Relaxed structures: Fm-3m Au(100) on F-43m GaSb(100)

9 cells of Au(100) on 4 of GaSb(100), with [01-1] along [01-1]; the film is strained by −0.9% and −0.9% in the plane and +1.5% along its normal. The learned potential PET-MAD placed the film on the substrate, for up to three pairs of terminations. DFT then relaxed up to 6 Å on each side of the interface, with the rest of the substrate held and the rest of the film rigid, and the same atoms of each slab alone.

The interface (Au54Ga32Sb32), relaxed in r2SCAN+rVV10:
118
Lattice="0 8.6404 0 -8.6404 0 0 0 0 48" pbc="T T F"
Ga -8.632 -0.001 6.617
Ga -4.312 4.32 6.617
Sb -6.141 0 6.733
Sb -2.484 0.003 6.737
Sb -6.805 4.323 6.737
Sb -1.821 4.32 6.733
Ga -6.482 2.159 8.34
Ga -2.161 2.16 8.343
Ga -6.481 6.48 8.343
Ga -2.162 6.48 8.34
Sb -4.321 2.171 9.913
Sb 0 2.151 9.914
Sb -4.32 6.472 9.914
Sb -0.001 6.491 9.913
Ga -4.32 0 11.433
Ga 0 0 11.433
Ga -4.32 4.32 11.433
Ga 0 4.32 11.433
Sb -6.48 0 12.96
Sb -2.16 0 12.96
Sb -6.48 4.32 12.96
Sb -2.16 4.32 12.96
Ga -6.48 2.16 14.488
Ga -2.16 2.16 14.488
Ga -6.48 6.48 14.488
Ga -2.16 6.48 14.488
Sb -4.32 2.16 16.015
Sb 0 2.16 16.015
Sb -4.32 6.48 16.015
Sb 0 6.48 16.015
Ga -4.32 0 17.543
Ga 0 0 17.543
Ga -4.32 4.32 17.543
Ga 0 4.32 17.543
Sb -6.48 0 19.07
Sb -2.16 0 19.07
Sb -6.48 4.32 19.07
Sb -2.16 4.32 19.07
Ga -6.48 2.16 20.597
Ga -2.16 2.16 20.597
Ga -6.48 6.48 20.597
Ga -2.16 6.48 20.597
Sb -4.32 2.16 22.125
Sb 0 2.16 22.125
Sb -4.32 6.48 22.125
Sb 0 6.48 22.125
Ga -4.32 0 23.652
Ga 0 0 23.652
Ga -4.32 4.32 23.652
Ga 0 4.32 23.652
Sb -2.161 4.323 25.139
Sb -6.489 4.312 25.194
Sb -6.459 8.604 25.214
Sb -2.173 8.634 25.207
Ga -6.442 2.136 26.732
Ga -2.276 2.194 26.69
Ga -2.259 6.439 26.709
Ga -6.41 6.446 26.785
Sb -0.067 2.081 28.163
Sb -0.049 6.415 28.187
Sb -4.327 2.743 28.282
Sb -4.281 6.381 28.443
Ga -4.583 0.299 29.282
Ga -7.894 4.213 29.566
Au -0.177 8.571 29.712
Au -3.441 5.349 30.818
Au -3.402 2.403 30.889
Au -0.587 2.406 30.948
Au -0.678 6.009 30.898
Au -2.731 8.22 30.883
Au -6.276 2.658 30.972
Au -6.256 5.568 30.973
Au -6.317 8.448 31.018
Au -1.897 4.103 32.792
Au -4.749 6.971 32.934
Au -7.731 1.2 33.045
Au -4.828 1.192 33.039
Au -1.949 1.179 33.044
Au -7.723 4.102 32.984
Au -4.758 4.063 33.015
Au -7.686 6.996 33.017
Au -1.903 6.941 33.162
Au -3.355 2.646 35.089
Au -6.258 2.663 35.091
Au -0.519 2.675 35.064
Au -6.23 5.521 35.06
Au -3.365 5.494 35.098
Au -0.461 5.499 35.108
Au -6.242 8.397 35.087
Au -3.383 8.392 35.104
Au -0.478 8.424 35.116
Au -7.686 1.201 37.164
Au -4.806 1.201 37.164
Au -1.926 1.201 37.164
Au -7.686 4.081 37.164
Au -4.806 4.081 37.164
Au -1.926 4.081 37.164
Au -7.686 6.961 37.164
Au -4.806 6.961 37.164
Au -1.926 6.961 37.164
Au -6.251 2.631 39.264
Au -3.371 2.631 39.264
Au -0.491 2.631 39.264
Au -6.251 5.511 39.264
Au -3.371 5.511 39.264
Au -0.491 5.511 39.264
Au -6.251 8.391 39.264
Au -3.371 8.391 39.264
Au -0.491 8.391 39.264
Au -7.689 1.192 41.341
Au -4.809 1.192 41.341
Au -1.929 1.192 41.341
Au -7.689 4.072 41.341
Au -4.809 4.072 41.341
Au -1.929 4.072 41.341
Au -7.689 6.953 41.341
Au -4.809 6.953 41.341
Au -1.929 6.953 41.341

The strained slab of Fm-3m Au(100) alone (Au54), relaxed in r2SCAN+rVV10:
54
Lattice="0 8.6404 0 -8.6404 0 0 0 0 24" pbc="T T F"
Au -6.254 2.645 6.877
Au -3.374 2.644 6.877
Au -0.494 2.645 6.877
Au -6.253 5.525 6.877
Au -3.373 5.525 6.877
Au -0.493 5.525 6.877
Au -6.253 8.405 6.877
Au -3.373 8.405 6.877
Au -0.493 8.405 6.877
Au -7.696 1.204 8.904
Au -4.815 1.204 8.904
Au -1.935 1.204 8.904
Au -7.696 4.085 8.904
Au -4.816 4.084 8.904
Au -1.936 4.084 8.904
Au -7.695 6.965 8.904
Au -4.815 6.965 8.904
Au -1.935 6.964 8.904
Au -6.259 2.645 10.966
Au -3.379 2.643 10.966
Au -0.499 2.643 10.966
Au -6.258 5.525 10.966
Au -3.378 5.524 10.966
Au -0.498 5.523 10.966
Au -6.258 8.405 10.966
Au -3.378 8.404 10.966
Au -0.497 8.403 10.966
Au -7.702 1.202 13.045
Au -4.821 1.202 13.045
Au -1.941 1.202 13.045
Au -7.702 4.082 13.045
Au -4.821 4.082 13.045
Au -1.941 4.082 13.045
Au -7.702 6.962 13.045
Au -4.821 6.962 13.045
Au -1.941 6.962 13.045
Au -6.267 2.632 15.146
Au -3.387 2.632 15.146
Au -0.507 2.632 15.146
Au -6.267 5.512 15.146
Au -3.387 5.512 15.146
Au -0.507 5.512 15.146
Au -6.267 8.393 15.146
Au -3.387 8.393 15.146
Au -0.507 8.393 15.146
Au -7.705 1.193 17.222
Au -4.825 1.193 17.222
Au -1.945 1.193 17.222
Au -7.705 4.074 17.222
Au -4.825 4.074 17.222
Au -1.945 4.074 17.222
Au -7.705 6.954 17.222
Au -4.825 6.954 17.222
Au -1.945 6.954 17.222

The interface (Au54Ga32Sb32), relaxed in r2SCAN+rVV10:
118
Lattice="0 8.6404 0 -8.6404 0 0 0 0 50.4" pbc="T T F"
Sb -2.249 0.001 7.065
Sb -6.569 4.321 7.065
Ga -2.153 1.584 9.053
Ga -6.476 2.728 9.05
Ga -6.473 5.904 9.053
Ga -2.156 7.048 9.05
Sb -8.637 2.159 10.474
Sb -4.316 2.17 10.47
Sb -8.636 6.491 10.47
Sb -4.317 6.479 10.474
Ga -8.618 0.004 12.025
Ga -4.343 0.006 12.014
Ga -4.298 4.324 12.025
Ga -0.023 4.326 12.014
Sb -6.48 0 13.554
Sb -2.16 0 13.554
Sb -6.48 4.32 13.554
Sb -2.16 4.32 13.554
Ga -6.48 2.16 15.081
Ga -2.16 2.16 15.081
Ga -6.48 6.48 15.081
Ga -2.16 6.48 15.081
Sb -4.32 2.16 16.609
Sb 0 2.16 16.609
Sb -4.32 6.48 16.609
Sb 0 6.48 16.609
Ga -4.32 0 18.136
Ga 0 0 18.136
Ga -4.32 4.32 18.136
Ga 0 4.32 18.136
Sb -6.48 0 19.664
Sb -2.16 0 19.664
Sb -6.48 4.32 19.664
Sb -2.16 4.32 19.664
Ga -6.48 2.16 21.191
Ga -2.16 2.16 21.191
Ga -6.48 6.48 21.191
Ga -2.16 6.48 21.191
Sb -4.32 2.16 22.719
Sb 0 2.16 22.719
Sb -4.32 6.48 22.719
Sb 0 6.48 22.719
Ga -4.32 0 24.246
Ga 0 0 24.246
Ga -4.32 4.32 24.246
Ga 0 4.32 24.246
Sb -6.48 0 25.773
Sb -2.16 0 25.773
Sb -6.48 4.32 25.773
Sb -2.16 4.32 25.773
Ga -6.548 2.126 27.279
Ga -2.132 2.19 27.321
Ga -2.132 6.447 27.312
Ga -6.522 6.512 27.327
Sb -4.361 2.156 28.749
Sb -4.313 6.466 28.826
Sb -8.627 2.295 28.904
Sb -0.019 6.42 28.949
Ga -5.186 4.231 30.248
Ga -3.865 0.077 30.323
Ga -0.262 0.092 30.336
Ga -7.697 4.347 30.532
Sb -2.616 4.532 31.204
Sb -6.355 7.609 31.285
Au -2.069 0.233 32.032
Au -4.637 3.303 32.714
Au -7.99 0.495 32.818
Au -4.75 0.493 32.845
Au -7.474 3.221 32.814
Au -1.565 2.829 32.888
Au -7.698 5.991 32.968
Au -4.713 6.118 32.999
Au -1.851 6.243 33.037
Au -6.183 1.785 34.878
Au -3.304 1.795 34.86
Au -6.151 4.629 35.019
Au -0.43 4.598 34.973
Au -3.298 4.652 34.998
Au -6.199 7.559 34.961
Au -3.311 7.62 34.992
Au -0.428 7.551 34.982
Au -0.401 1.718 35.073
Au -4.75 0.359 37.027
Au -4.728 3.199 37.05
Au -1.871 3.199 37.028
Au -7.631 6.075 37.041
Au -4.737 6.108 37.047
Au -7.603 0.307 37.06
Au -1.881 0.331 37.058
Au -7.607 3.207 37.067
Au -1.86 6.095 37.051
Au -6.18 1.766 39.115
Au -3.3 1.766 39.115
Au -0.42 1.766 39.115
Au -6.18 4.646 39.115
Au -3.3 4.646 39.115
Au -0.42 4.646 39.115
Au -6.18 7.526 39.115
Au -3.3 7.526 39.115
Au -0.42 7.526 39.115
Au -7.626 0.316 41.216
Au -4.746 0.316 41.216
Au -1.866 0.316 41.216
Au -7.626 3.196 41.216
Au -4.746 3.196 41.216
Au -1.866 3.196 41.216
Au -7.626 6.076 41.216
Au -4.746 6.076 41.216
Au -1.866 6.076 41.216
Au -6.184 1.757 43.292
Au -3.304 1.757 43.292
Au -0.424 1.757 43.292
Au -6.184 4.637 43.292
Au -3.304 4.637 43.292
Au -0.424 4.637 43.292
Au -6.184 7.517 43.292
Au -3.304 7.517 43.292
Au -0.424 7.517 43.292
